Relaxed structures from a DFT study of a C dangling bond (backed by three Si) near the interface of SiO2 on the polar faces of 4H-SiC (model 4)

They can include metastable forms and reference structures, such as a clean host or a free molecule. Learned potentials proposed many of the starting structures, and made any amorphous part.

A periodic cell (C92H7O62Si118, net moment 1 μB), relaxed in HSE06:
279
Lattice="11.0972 0 0 -0.4268 11.089 0 -0.2095 -0.4619 25.8273" pbc="T T T"
C 10.217 9.21 0.561
C 1.645 0.393 0.73
C 6.707 1.92 0.698
C 0.76 3.332 0.726
C 8.883 4.127 0.656
C 7.172 9.96 0.673
C 3.768 2.574 0.847
C 5.92 4.715 0.82
C 2.944 5.536 0.795
C -0.041 6.281 0.778
C 8.046 7.032 0.806
C 5.068 7.737 0.843
C 2.184 8.565 0.777
C 4.181 10.665 0.761
C 9.739 1.125 0.896
Si 6.318 0.151 1.266
Si 8.438 2.387 1.305
Si 1.681 6.792 1.324
Si 9.77 7.519 1.324
Si 0.804 9.746 1.327
Si 8.916 10.443 1.254
Si 3.35 0.841 1.393
Si 0.367 1.615 1.369
Si 2.478 3.82 1.371
Si 10.593 4.571 1.356
Si 7.624 5.307 1.39
Si 4.644 6.005 1.378
Si 6.769 8.24 1.395
Si 5.443 3.058 1.532
Si 3.841 8.972 1.533
C 6.354 0.129 3.203
C 8.467 2.357 3.228
C 10.604 4.559 3.248
C 1.665 6.793 3.234
C 9.767 7.525 3.229
C 0.796 9.726 3.228
C 8.912 10.455 3.193
C 3.358 0.846 3.279
C 0.376 1.603 3.26
C 2.492 3.816 3.268
C 7.626 5.296 3.276
C 4.658 6.018 3.277
C 6.777 8.258 3.276
C 5.478 3.061 3.364
C 3.812 8.987 3.364
Si 9.752 1.105 3.839
Si 1.648 0.362 3.88
Si 6.78 1.834 3.895
Si 3.76 2.575 3.92
Si 0.787 3.329 3.883
Si 8.905 4.066 3.885
Si 5.927 4.799 3.921
Si 2.935 5.544 3.874
Si -0.05 6.292 3.857
Si 8.064 7.027 3.881
Si 5.088 7.743 3.924
Si 2.077 8.5 3.895
Si 10.186 9.238 3.859
Si 7.203 9.986 3.856
Si 4.233 10.728 3.903
C 9.753 1.104 5.743
C -0.055 6.285 5.748
C 10.185 9.244 5.75
C 1.649 0.365 5.765
C 6.782 1.838 5.781
C 3.777 2.578 5.791
C 0.788 3.323 5.764
C 8.908 4.057 5.77
C 5.929 4.8 5.793
C 2.933 5.544 5.759
C 8.058 7.021 5.768
C 5.078 7.755 5.794
C 2.074 8.503 5.773
C 7.203 9.986 5.753
C 4.227 10.725 5.783
Si 8.059 0.61 6.407
Si 5.073 1.352 6.418
Si 2.068 2.096 6.4
Si 10.183 2.823 6.4
Si 7.208 3.564 6.415
Si 4.213 4.309 6.395
Si 1.222 5.049 6.381
Si 9.337 5.785 6.39
Si 6.351 6.524 6.414
Si 3.361 7.267 6.397
Si 0.366 8.01 6.39
Si 8.479 8.751 6.387
Si 5.503 9.488 6.411
Si 2.512 10.23 6.398
Si 10.608 10.969 6.386
C -0.058 -0.114 8.278
C 8.056 0.611 8.304
C 5.076 1.347 8.309
C 2.074 2.104 8.283
C 10.185 2.822 8.303
C 7.21 3.564 8.309
C 4.218 4.303 8.272
C 1.224 5.047 8.263
C 9.331 5.782 8.279
C 6.339 6.523 8.295
C 3.36 7.265 8.281
C 0.365 8.011 8.282
C 8.475 8.75 8.28
C 5.502 9.488 8.308
C 2.513 10.231 8.286
Si 1.657 0.382 8.892
Si 9.755 1.097 8.94
Si 6.781 1.843 8.942
Si 3.788 2.583 8.897
Si 0.793 3.335 8.916
Si 8.919 4.061 8.935
Si 5.918 4.792 8.911
Si 2.936 5.528 8.88
Si -0.055 6.272 8.885
Si 8.044 7.017 8.891
Si 5.062 7.763 8.92
Si 2.083 8.501 8.893
Si 10.181 9.254 8.894
Si 7.21 9.981 8.938
Si 4.216 10.711 8.94
C 2.94 5.513 10.745
C 1.664 0.395 10.76
C 9.748 1.093 10.845
C 6.782 1.844 10.838
C 3.793 2.576 10.764
C 0.793 3.342 10.811
C 8.924 4.065 10.838
C 5.911 4.786 10.793
C -0.05 6.27 10.755
C 8.038 7.015 10.758
C 5.057 7.765 10.813
C 2.083 8.497 10.768
C 10.186 9.259 10.771
C 7.211 9.982 10.839
C 4.214 10.705 10.845
Si 1.669 6.75 11.347
Si 9.763 7.514 11.321
Si 3.368 0.882 11.43
Si 0.369 1.608 11.407
Si 5.471 3.059 11.441
Si 2.525 3.787 11.411
Si 7.614 5.289 11.411
Si 4.626 6.027 11.391
Si 6.777 8.253 11.428
Si 0.812 9.757 11.353
Si 6.354 0.121 11.479
Si 8.486 2.346 11.489
Si 10.629 4.585 11.493
Si 3.761 8.976 11.481
Si 8.915 10.447 11.518
C 9.756 7.511 13.136
C 1.705 6.694 13.186
C 0.853 9.807 13.192
C 3.407 1.039 13.346
C 0.353 1.613 13.263
C 2.644 3.661 13.311
C 7.574 5.275 13.291
C 4.605 6.03 13.259
C 6.783 8.245 13.316
C 6.352 0.123 13.377
C 8.468 2.36 13.409
C 5.31 3.01 13.356
C 10.659 4.612 13.494
C 3.736 8.976 13.452
C 8.925 10.412 13.541
C 3.782 2.576 13.771
Si 8.105 7.015 13.812
Si 1.673 0.425 13.86
Si 5.819 4.774 13.883
Si 2.938 5.458 13.866
Si 0.009 6.482 13.922
Si 5.091 7.707 13.922
Si 1.905 8.426 13.914
Si 10.357 9.105 13.928
Si 9.784 1.108 13.994
Si 6.733 1.863 14.003
Si 0.867 3.285 13.955
Si 8.872 4.116 14.013
Si 4.19 10.757 13.965
Si 7.137 9.937 14.059
H 3.764 2.59 14.862
C 0.389 8.015 15.133
O 8.442 6.979 15.422
O 1.499 0.448 15.506
O 5.656 4.897 15.511
O 2.813 5.43 15.497
O 5.366 7.498 15.535
O 10.059 1.21 15.624
O 6.922 1.92 15.632
O 0.886 3.017 15.597
O 8.614 4.355 15.636
O 4.242 10.67 15.607
O 6.75 9.856 15.684
Si 0.471 1.538 16.163
H 0.393 8.072 16.214
Si 8.457 5.748 16.478
Si 5.606 6.201 16.491
Si 5.435 10.207 16.607
Si 2.894 5.49 17.105
Si 6.713 1.841 17.228
O 7.042 6.022 17.276
O 9.779 5.747 17.394
O 1.441 6.092 17.523
O 4.301 6.259 17.454
O 6.242 0.35 17.566
O 5.508 2.853 17.567
O 0.564 1.455 17.751
O 4.846 9.198 17.754
O 3.192 4.107 17.89
O 7.998 2.021 18.21
Si -0.025 6.21 18.224
Si 4.463 3.429 18.645
O -0.348 7.766 18.558
O 10.499 10.382 19.126
Si 0.235 0.874 19.216
Si 4.567 9.615 19.31
O 3.93 -0.266 19.477
O 3.745 2.285 19.482
O 0.042 5.247 19.543
Si -0.025 8.952 19.607
O 5.394 4.308 19.662
O 10.103 1.764 19.798
Si 8.485 1.96 19.77
O 1.574 9.003 19.754
O 5.949 9.975 20.005
O 1.581 0.944 20.114
Si 3.199 0.975 20.197
O 2.241 6.464 20.234
O 4.013 8.359 20.177
O 7.914 3.369 20.379
Si 2.517 8.017 20.618
O 7.932 0.755 20.718
Si 6.438 3.891 20.843
Si 1.07 5.458 20.755
O 8.246 9.283 20.951
O 10.561 8.491 21.073
Si 7.048 10.34 21.087
O 1.78 4.157 21.41
O 5.798 2.609 21.586
O 8.569 6.76 21.735
O 3.639 1.102 21.762
Si 9.149 8.267 21.802
O 6.549 5.145 21.854
O 0.376 6.185 22.023
O 2.136 8.205 22.196
Si 4.568 2.183 22.515
O 6.528 10.065 22.603
Si 7.48 6.109 22.747
O 3.785 3.536 22.93
Si 2.427 4.37 22.899
Si 1.373 7.022 23.017
O 2.585 5.947 23.3
O 6.622 7.377 23.372
O 9.197 8.569 23.406
Si 6.231 8.942 23.738
O 5.197 1.576 23.888
O 8.217 5.178 23.894
O 4.627 9.032 23.97
O 0.966 1.423 24.132
O 7.649 2.559 24.067
O 10.12 3.281 24.109
O 1.484 3.901 24.095
O -0.007 10.052 24.09
O 2.966 -0.338 24.172
O 0.331 7.465 24.174
Si 10.379 8.679 24.519
Si 8.646 3.741 24.588
Si 1.465 0.006 24.702
Si 0.462 2.843 24.706
Si 6.266 2.29 24.873
Si 3.459 9.628 24.9
O 7.022 9.442 25.062
O 5.742 3.844 25.247
O 2.446 8.338 25.234
H 2.766 5.083 25.532
H -0.25 5.807 25.512
H 7.798 6.563 25.543
H 3.627 2.121 25.582
H 4.797 7.285 25.579

A periodic cell (C92H7O62Si118, charge -1), relaxed in HSE06:
279
Lattice="11.0972 0 0 -0.4268 11.089 0 -0.2095 -0.4619 25.8273" pbc="T T T"
C 10.218 9.217 0.567
C 1.642 0.395 0.735
C 6.716 1.921 0.703
C 0.76 3.33 0.734
C 8.885 4.126 0.658
C 7.18 9.967 0.681
C 9.75 1.135 0.755
C 5.922 4.716 0.826
C 2.946 5.535 0.802
C -0.042 6.285 0.787
C 8.048 7.034 0.814
C 2.184 8.565 0.784
C 4.181 10.667 0.765
C 3.771 2.576 0.855
C 5.075 7.74 0.851
Si 8.934 10.529 1.224
Si 6.325 0.157 1.262
Si 0.293 1.595 1.339
Si 8.502 2.332 1.274
Si 1.681 6.793 1.326
Si 9.772 7.532 1.325
Si 0.8 9.753 1.325
Si 3.341 0.842 1.393
Si 2.471 3.814 1.371
Si 10.592 4.567 1.353
Si 7.632 5.301 1.389
Si 4.648 6.006 1.381
Si 6.78 8.251 1.4
Si 5.454 3.054 1.534
Si 3.844 8.974 1.535
C 6.356 0.131 3.206
C 8.462 2.364 3.226
C 1.665 6.794 3.239
C 9.768 7.525 3.234
C 0.796 9.728 3.231
C 8.909 10.448 3.192
C 3.36 0.847 3.283
C 0.383 1.605 3.256
C 2.493 3.817 3.272
C 10.604 4.558 3.251
C 7.626 5.298 3.279
C 4.658 6.02 3.282
C 6.778 8.259 3.284
C 5.479 3.062 3.369
C 3.812 8.989 3.369
Si 9.752 1.106 3.807
Si 1.642 0.37 3.872
Si 6.791 1.839 3.888
Si 3.761 2.575 3.916
Si 0.785 3.319 3.874
Si 8.902 4.057 3.877
Si 5.93 4.799 3.918
Si 2.934 5.543 3.872
Si -0.053 6.29 3.853
Si 8.065 7.027 3.878
Si 5.09 7.745 3.922
Si 2.075 8.504 3.892
Si 10.178 9.246 3.853
Si 7.215 9.989 3.851
Si 4.237 10.731 3.899
C 9.754 1.105 5.738
C 1.65 0.365 5.768
C 6.782 1.837 5.785
C 3.778 2.578 5.794
C 0.789 3.325 5.766
C 8.909 4.059 5.773
C 5.93 4.801 5.796
C 2.933 5.545 5.763
C -0.055 6.286 5.752
C 8.059 7.022 5.772
C 5.078 7.756 5.798
C 2.075 8.504 5.776
C 10.187 9.244 5.754
C 7.202 9.987 5.758
C 4.227 10.726 5.786
Si 8.063 0.612 6.4
Si 5.075 1.353 6.414
Si 2.067 2.096 6.395
Si 10.183 2.821 6.392
Si 7.21 3.563 6.41
Si 4.213 4.308 6.392
Si 1.221 5.048 6.377
Si 9.337 5.784 6.386
Si 6.353 6.525 6.411
Si 3.361 7.268 6.394
Si 0.365 8.012 6.387
Si 8.48 8.754 6.383
Si 5.505 9.49 6.407
Si 2.511 10.231 6.394
Si 10.606 10.972 6.378
C -0.058 -0.113 8.279
C 8.057 0.612 8.305
C 5.076 1.348 8.312
C 2.074 2.105 8.284
C 10.186 2.822 8.304
C 7.21 3.565 8.311
C 4.219 4.303 8.274
C 1.224 5.048 8.265
C 9.332 5.783 8.282
C 6.339 6.524 8.298
C 3.361 7.265 8.283
C 0.366 8.011 8.285
C 8.476 8.75 8.282
C 5.501 9.489 8.311
C 2.514 10.231 8.288
Si 1.656 0.383 8.888
Si 9.755 1.098 8.935
Si 6.782 1.843 8.938
Si 3.788 2.583 8.893
Si 0.793 3.335 8.912
Si 8.92 4.061 8.93
Si 5.919 4.793 8.908
Si 2.936 5.529 8.877
Si -0.055 6.272 8.882
Si 8.045 7.018 8.888
Si 5.062 7.764 8.917
Si 2.084 8.502 8.89
Si 10.181 9.255 8.89
Si 7.21 9.982 8.934
Si 4.216 10.712 8.937
C 2.94 5.513 10.746
C 1.664 0.395 10.761
C 9.749 1.093 10.847
C 6.782 1.845 10.839
C 3.793 2.577 10.766
C 0.793 3.343 10.813
C 8.925 4.066 10.839
C 5.912 4.786 10.794
C -0.05 6.27 10.757
C 8.038 7.015 10.76
C 5.058 7.766 10.815
C 2.084 8.497 10.77
C 10.186 9.259 10.772
C 7.211 9.982 10.841
C 4.214 10.705 10.847
Si 1.669 6.75 11.346
Si 9.763 7.515 11.32
Si 3.368 0.882 11.429
Si 0.369 1.608 11.406
Si 5.471 3.059 11.439
Si 2.525 3.788 11.409
Si 7.614 5.289 11.409
Si 4.626 6.027 11.389
Si 6.777 8.254 11.426
Si 0.812 9.758 11.351
Si 6.354 0.121 11.478
Si 8.486 2.347 11.486
Si 10.629 4.585 11.491
Si 3.762 8.976 11.478
Si 8.915 10.447 11.515
C 9.756 7.512 13.136
C 1.706 6.694 13.188
C 0.853 9.807 13.193
C 3.407 1.039 13.347
C 0.353 1.613 13.264
C 2.644 3.662 13.312
C 7.575 5.275 13.292
C 4.605 6.029 13.26
C 6.783 8.245 13.318
C 6.352 0.123 13.379
C 8.468 2.36 13.411
C 5.31 3.01 13.357
C 10.659 4.612 13.496
C 3.736 8.976 13.454
C 8.924 10.412 13.544
C 3.782 2.576 13.772
Si 8.106 7.015 13.811
Si 1.673 0.425 13.86
Si 5.819 4.774 13.882
Si 2.938 5.458 13.866
Si 0.009 6.482 13.921
Si 5.091 7.707 13.921
Si 1.905 8.426 13.914
Si 10.357 9.106 13.927
Si 9.784 1.108 13.994
Si 6.734 1.862 14.003
Si 0.867 3.285 13.954
Si 8.872 4.116 14.012
Si 4.19 10.757 13.964
Si 7.136 9.938 14.06
H 3.765 2.591 14.863
C 0.388 8.015 15.134
O 8.442 6.979 15.423
O 1.499 0.448 15.507
O 5.656 4.896 15.511
O 2.814 5.429 15.498
O 5.366 7.497 15.536
O 10.059 1.21 15.625
O 6.922 1.919 15.633
O 0.886 3.017 15.598
O 8.615 4.355 15.637
O 4.239 10.67 15.607
O 6.746 9.856 15.686
Si 0.47 1.537 16.165
H 0.393 8.071 16.215
Si 8.459 5.748 16.479
Si 5.607 6.2 16.49
Si 5.431 10.207 16.609
Si 2.894 5.489 17.107
Si 6.713 1.841 17.23
O 7.042 6.021 17.275
O 9.78 5.746 17.397
O 1.44 6.09 17.522
O 4.302 6.259 17.454
O 6.237 0.351 17.566
O 5.51 2.855 17.567
O 0.562 1.453 17.752
O 4.84 9.198 17.755
O 3.196 4.107 17.89
O 7.999 2.017 18.209
Si -0.024 6.208 18.231
Si 4.465 3.427 18.649
O -0.347 7.763 18.562
O 10.504 10.377 19.123
Si 0.235 0.87 19.219
Si 4.567 9.609 19.316
O 3.933 -0.27 19.487
O 3.745 2.277 19.471
O 0.044 5.241 19.545
Si -0.025 8.948 19.615
O 5.394 4.307 19.663
O 10.099 1.755 19.798
Si 8.48 1.954 19.774
O 1.575 8.996 19.756
O 5.957 9.961 19.999
O 1.583 0.941 20.111
Si 3.202 0.974 20.204
O 2.24 6.457 20.231
O 4.011 8.351 20.176
O 7.91 3.365 20.374
Si 2.515 8.008 20.625
O 7.92 0.75 20.714
Si 1.069 5.454 20.765
Si 6.437 3.89 20.851
O 8.253 9.291 20.957
O 10.559 8.492 21.076
Si 7.045 10.334 21.096
O 1.773 4.151 21.417
O 5.79 2.608 21.581
O 8.566 6.766 21.737
O 3.641 1.106 21.765
Si 9.149 8.271 21.818
O 6.554 5.147 21.85
O 0.372 6.19 22.02
O 2.134 8.197 22.198
Si 4.569 2.185 22.529
O 6.514 10.058 22.601
Si 7.482 6.109 22.756
O 3.781 3.538 22.927
Si 2.414 4.36 22.915
Si 1.365 7.021 23.03
O 2.575 5.941 23.301
O 6.611 7.376 23.363
O 9.196 8.573 23.415
Si 6.218 8.938 23.747
O 5.203 1.579 23.892
O 8.219 5.182 23.896
O 4.612 9.032 23.963
O 0.984 1.426 24.119
O 7.638 2.581 24.051
O 10.123 3.295 24.094
O 1.476 3.891 24.107
O 0.017 10.038 24.069
O 2.964 -0.332 24.179
O 0.319 7.462 24.176
Si 10.379 8.692 24.535
Si 8.652 3.737 24.597
Si 1.455 0.008 24.712
Si 0.446 2.825 24.719
Si 6.277 2.289 24.886
Si 3.452 9.632 24.907
O 7.004 9.421 25.067
O 2.444 8.335 25.237
O 5.737 3.842 25.253
H 2.766 5.081 25.54
H -0.251 5.809 25.521
H 3.629 2.121 25.59
H 7.801 6.567 25.551
H 4.803 7.29 25.587

A periodic cell (C92H7O62Si118, charge +1), relaxed in HSE06:
279
Lattice="11.0972 0 0 -0.4268 11.089 0 -0.2095 -0.4619 25.8273" pbc="T T T"
C 10.219 9.206 0.555
C 1.642 0.39 0.728
C 6.702 1.915 0.696
C 0.755 3.33 0.722
C 8.884 4.123 0.656
C 7.163 9.955 0.664
C 3.766 2.572 0.841
C 5.919 4.712 0.814
C 2.943 5.533 0.787
C -0.041 6.279 0.769
C 8.046 7.029 0.798
C 5.064 7.733 0.835
C 2.184 8.562 0.769
C 4.178 10.662 0.756
C 9.726 1.112 1.073
Si 6.31 0.147 1.266
Si 8.397 2.419 1.32
Si 1.682 6.79 1.319
Si 9.77 7.51 1.321
Si 0.808 9.74 1.325
Si 8.905 10.385 1.259
Si 3.355 0.838 1.392
Si 0.413 1.625 1.389
Si 2.484 3.821 1.369
Si 10.593 4.573 1.357
Si 7.619 5.309 1.388
Si 4.643 6.003 1.374
Si 6.762 8.229 1.389
Si 5.436 3.06 1.531
Si 3.84 8.968 1.53
C 6.35 0.128 3.198
C 8.477 2.349 3.244
C 10.607 4.563 3.245
C 1.667 6.792 3.228
C 9.768 7.527 3.223
C 0.801 9.725 3.223
C 8.915 10.471 3.203
C 3.359 0.846 3.275
C 0.371 1.603 3.279
C 2.494 3.815 3.263
C 7.627 5.297 3.271
C 4.66 6.017 3.271
C 6.779 8.259 3.269
C 5.479 3.06 3.36
C 3.814 8.985 3.36
Si 1.659 0.352 3.886
Si 9.757 1.109 3.873
Si 6.767 1.827 3.9
Si 3.76 2.574 3.924
Si 0.793 3.344 3.889
Si 8.911 4.081 3.889
Si 5.927 4.8 3.924
Si 2.938 5.546 3.875
Si -0.046 6.297 3.859
Si 8.064 7.029 3.884
Si 5.088 7.741 3.925
Si 2.083 8.496 3.896
Si 10.201 9.231 3.86
Si 7.188 9.985 3.858
Si 4.23 10.724 3.906
C -0.054 6.286 5.744
C 10.184 9.247 5.745
C 7.206 9.988 5.749
C 1.65 0.367 5.764
C 9.755 1.105 5.754
C 6.785 1.838 5.779
C 3.778 2.579 5.789
C 0.79 3.323 5.763
C 8.909 4.056 5.768
C 5.93 4.8 5.79
C 2.934 5.544 5.755
C 8.059 7.022 5.764
C 5.08 7.755 5.79
C 2.075 8.504 5.769
C 4.229 10.725 5.78
Si 8.058 0.611 6.416
Si 5.072 1.352 6.422
Si 2.071 2.097 6.405
Si 10.186 2.827 6.41
Si 7.207 3.566 6.419
Si 4.214 4.31 6.399
Si 1.226 5.053 6.384
Si 9.338 5.788 6.393
Si 6.352 6.524 6.417
Si 3.363 7.267 6.4
Si 0.369 8.009 6.393
Si 8.479 8.751 6.39
Si 5.502 9.487 6.413
Si 2.515 10.228 6.402
Si 10.612 10.968 6.394
C -0.056 -0.114 8.278
C 8.056 0.611 8.304
C 5.077 1.348 8.308
C 2.075 2.105 8.282
C 10.187 2.824 8.303
C 7.211 3.564 8.308
C 4.219 4.303 8.27
C 1.225 5.048 8.261
C 9.332 5.782 8.277
C 6.34 6.524 8.293
C 3.362 7.266 8.278
C 0.366 8.012 8.278
C 8.476 8.751 8.277
C 5.503 9.489 8.306
C 2.514 10.232 8.284
Si 1.659 0.383 8.897
Si 9.756 1.098 8.945
Si 6.782 1.844 8.948
Si 3.79 2.584 8.901
Si 0.795 3.337 8.922
Si 8.919 4.062 8.94
Si 5.919 4.793 8.915
Si 2.938 5.529 8.884
Si -0.055 6.272 8.888
Si 8.045 7.018 8.894
Si 5.063 7.763 8.924
Si 2.085 8.501 8.897
Si 10.182 9.254 8.899
Si 7.211 9.98 8.943
Si 4.218 10.712 8.944
C 2.941 5.514 10.743
C 1.665 0.395 10.759
C 9.749 1.093 10.844
C 6.783 1.845 10.838
C 3.794 2.577 10.764
C 0.794 3.343 10.811
C 8.925 4.066 10.838
C 5.912 4.786 10.792
C -0.049 6.271 10.754
C 8.039 7.015 10.756
C 5.058 7.766 10.811
C 2.084 8.497 10.767
C 10.186 9.26 10.77
C 7.212 9.982 10.838
C 4.216 10.706 10.844
Si 1.67 6.75 11.35
Si 9.764 7.515 11.323
Si 3.37 0.882 11.434
Si 0.37 1.609 11.41
Si 5.472 3.06 11.445
Si 2.527 3.788 11.414
Si 7.614 5.29 11.414
Si 4.627 6.028 11.394
Si 6.777 8.253 11.43
Si 0.813 9.758 11.355
Si 6.355 0.121 11.482
Si 8.487 2.347 11.492
Si 10.63 4.586 11.498
Si 3.763 8.977 11.484
Si 8.917 10.447 11.522
C 9.757 7.512 13.136
C 1.706 6.695 13.186
C 0.855 9.807 13.192
C 3.409 1.04 13.347
C 0.355 1.614 13.262
C 2.645 3.662 13.311
C 7.575 5.276 13.291
C 4.606 6.03 13.259
C 6.784 8.245 13.316
C 6.353 0.123 13.377
C 8.469 2.36 13.409
C 5.311 3.011 13.357
C 10.66 4.612 13.493
C 3.738 8.976 13.451
C 8.926 10.413 13.54
C 3.783 2.577 13.771
Si 8.106 7.015 13.814
Si 1.675 0.426 13.862
Si 5.82 4.775 13.886
Si 2.939 5.459 13.868
Si 0.01 6.483 13.924
Si 5.092 7.708 13.924
Si 1.906 8.427 13.916
Si 10.358 9.106 13.929
Si 9.786 1.109 13.997
Si 6.734 1.863 14.006
Si 0.868 3.285 13.957
Si 8.873 4.117 14.015
Si 4.192 10.757 13.968
Si 7.139 9.937 14.06
H 3.765 2.591 14.862
C 0.39 8.016 15.133
O 8.442 6.979 15.422
O 1.5 0.449 15.507
O 5.655 4.897 15.512
O 2.81 5.431 15.498
O 5.367 7.498 15.536
O 10.06 1.21 15.625
O 6.922 1.923 15.634
O 0.887 3.018 15.597
O 8.615 4.356 15.636
O 4.245 10.668 15.607
O 6.754 9.855 15.682
Si 0.472 1.538 16.165
H 0.395 8.074 16.214
Si 8.457 5.749 16.48
Si 5.606 6.201 16.493
Si 5.44 10.205 16.607
Si 2.893 5.491 17.106
Si 6.711 1.842 17.23
O 7.041 6.022 17.277
O 9.78 5.748 17.394
O 1.442 6.096 17.526
O 4.301 6.259 17.455
O 6.249 0.347 17.566
O 5.5 2.846 17.569
O 0.567 1.456 17.752
O 4.852 9.196 17.755
O 3.188 4.108 17.893
O 7.992 2.028 18.217
Si -0.026 6.214 18.222
Si 4.458 3.429 18.645
O -0.35 7.77 18.557
O 10.491 10.387 19.131
Si 0.232 0.879 19.216
Si 4.561 9.623 19.304
O 3.918 -0.261 19.459
O 3.742 2.295 19.499
O 0.038 5.254 19.545
Si -0.029 8.957 19.602
O 5.393 4.306 19.663
O 10.105 1.775 19.799
Si 8.487 1.964 19.772
O 1.569 9.009 19.758
O 5.931 10.002 20.016
O 1.575 0.947 20.119
Si 3.192 0.975 20.19
O 2.242 6.469 20.242
O 4.012 8.368 20.179
O 7.912 3.367 20.392
Si 2.517 8.024 20.616
O 7.949 0.754 20.727
Si 6.433 3.888 20.843
Si 1.069 5.462 20.752
O 8.225 9.262 20.94
O 10.557 8.493 21.071
Si 7.048 10.344 21.081
O 1.78 4.16 21.41
O 5.793 2.613 21.599
O 8.573 6.747 21.739
O 3.636 1.087 21.761
Si 9.143 8.259 21.787
O 6.54 5.14 21.862
O 0.377 6.184 22.029
O 2.138 8.212 22.2
Si 4.557 2.174 22.511
O 6.542 10.069 22.608
Si 7.477 6.103 22.741
Si 2.426 4.375 22.895
O 3.767 3.516 22.951
Si 1.379 7.024 23.011
O 2.591 5.951 23.304
O 6.63 7.373 23.381
O 9.192 8.568 23.398
Si 6.242 8.94 23.728
O 5.186 1.565 23.891
O 8.214 5.17 23.897
O 4.64 9.029 23.976
O 0.978 1.429 24.134
O 7.65 2.54 24.075
O 10.112 3.256 24.116
O 1.469 3.924 24.096
O -0.03 10.069 24.102
O 2.964 -0.347 24.171
O 0.339 7.474 24.175
Si 10.376 8.676 24.499
Si 8.64 3.734 24.577
Si 1.469 0.006 24.692
Si 0.466 2.849 24.694
Si 6.255 2.286 24.861
Si 3.463 9.62 24.891
O 7.034 9.448 25.059
O 5.742 3.839 25.244
O 2.451 8.333 25.232
H 2.766 5.083 25.524
H -0.249 5.805 25.503
H 7.798 6.559 25.535
H 3.626 2.12 25.576
H 4.794 7.281 25.571
